Relaxed surfaces of ScZr2Te4 (C2/m)

Miller indices refer to the conventional cell with roughly a = 15.4 Å, b = 4.0 Å, c = 7.2 Å, beta = 116.9°. A slab's termination, or an adsorbate's site, needn't be the most stable one. Unless it was free, the lattice is the bulk crystal's, which may come from another functional.

A (100) slab (4 Sc, 16 Te and 8 Zr atoms), relaxed in r2SCAN:
28
Lattice="7.1794 0 0 0 7.977 0 0 0 28.6759" pbc="T T F"
Sc 7.123 0 8
Te 2.524 0 8.941
Te 2.402 3.988 8.963
Te 5.937 2.064 9.329
Te 5.937 5.913 9.329
Zr 0.333 0 10.944
Zr 3.308 2.019 10.896
Zr 0.356 3.988 10.935
Zr 3.308 5.958 10.896
Te 4.841 0 12.501
Te 4.849 3.988 12.528
Te 1.198 2.008 12.847
Te 1.198 5.969 12.847
Sc 3.671 1.982 14.338
Sc 3.671 5.995 14.338
Te 6.143 2.008 15.828
Te 6.143 5.969 15.828
Te 2.493 3.988 16.148
Te 2.501 0 16.175
Zr 7.008 0 17.732
Zr 6.986 3.988 17.741
Zr 4.034 2.019 17.78
Zr 4.034 5.958 17.78
Te 1.405 2.064 19.347
Te 1.405 5.913 19.347
Te 4.817 0 19.735
Te 4.94 3.988 19.713
Sc 0.219 0 20.675

A (100) slab with H added as an adsorbate (1 H, 4 Sc, 16 Te and 8 Zr atoms), relaxed in r2SCAN with the first 15 atoms held:
29
Lattice="7.1794 0 0 0 7.977 0 0 0 28.6759" pbc="T T F"
Sc 7.123 0 6.75
Te 2.524 0 7.691
Te 2.402 3.988 7.713
Te 5.937 2.064 8.079
Te 5.937 5.913 8.079
Zr 3.308 2.019 9.646
Zr 3.308 5.958 9.646
Zr 0.333 0 9.694
Zr 0.356 3.988 9.685
Te 4.841 0 11.251
Te 4.849 3.988 11.278
Te 1.198 2.008 11.597
Te 1.198 5.969 11.597
Sc 3.671 1.982 13.088
Sc 3.671 5.995 13.088
Te 6.135 2.007 14.606
Te 6.136 5.972 14.603
Te 2.496 3.989 14.899
Te 2.459 7.976 14.875
Zr 6.994 0 16.48
Zr 3.975 1.946 16.528
Zr 7.05 3.991 16.522
Zr 3.978 6.03 16.528
Te 1.366 2.017 18.12
Te 1.367 5.962 18.12
Te 4.915 3.988 18.376
Te 4.871 0 18.514
Sc 0.236 0.001 19.746
H 0.271 7.965 21.563

A (100) slab with H added as an adsorbate (1 H, 4 Sc, 16 Te and 8 Zr atoms), relaxed in r2SCAN with the first 15 atoms held:
29
Lattice="7.1794 0 0 0 7.977 0 0 0 28.6759" pbc="T T F"
Sc 7.123 0 6.75
Te 2.524 0 7.691
Te 2.402 3.988 7.713
Te 5.937 2.064 8.079
Te 5.937 5.913 8.079
Zr 3.308 2.019 9.646
Zr 3.308 5.958 9.646
Zr 0.333 0 9.694
Zr 0.356 3.988 9.685
Te 4.841 0 11.251
Te 4.849 3.988 11.278
Te 1.198 2.008 11.597
Te 1.198 5.969 11.597
Sc 3.671 1.982 13.088
Sc 3.671 5.995 13.088
Te 6.123 5.996 14.556
Te 6.147 1.995 14.717
Te 2.392 7.968 14.751
Te 2.622 3.99 15.004
Zr 7.069 4.15 16.489
Zr 6.994 7.848 16.581
Zr 4.031 1.637 16.678
Zr 4.082 6.303 16.658
H 3.309 7.952 17.216
Te 1.415 2.096 18.037
Te 1.498 5.894 18.173
Te 4.94 3.969 18.292
Te 5.173 7.968 18.923
Sc 0.62 0.046 19.594
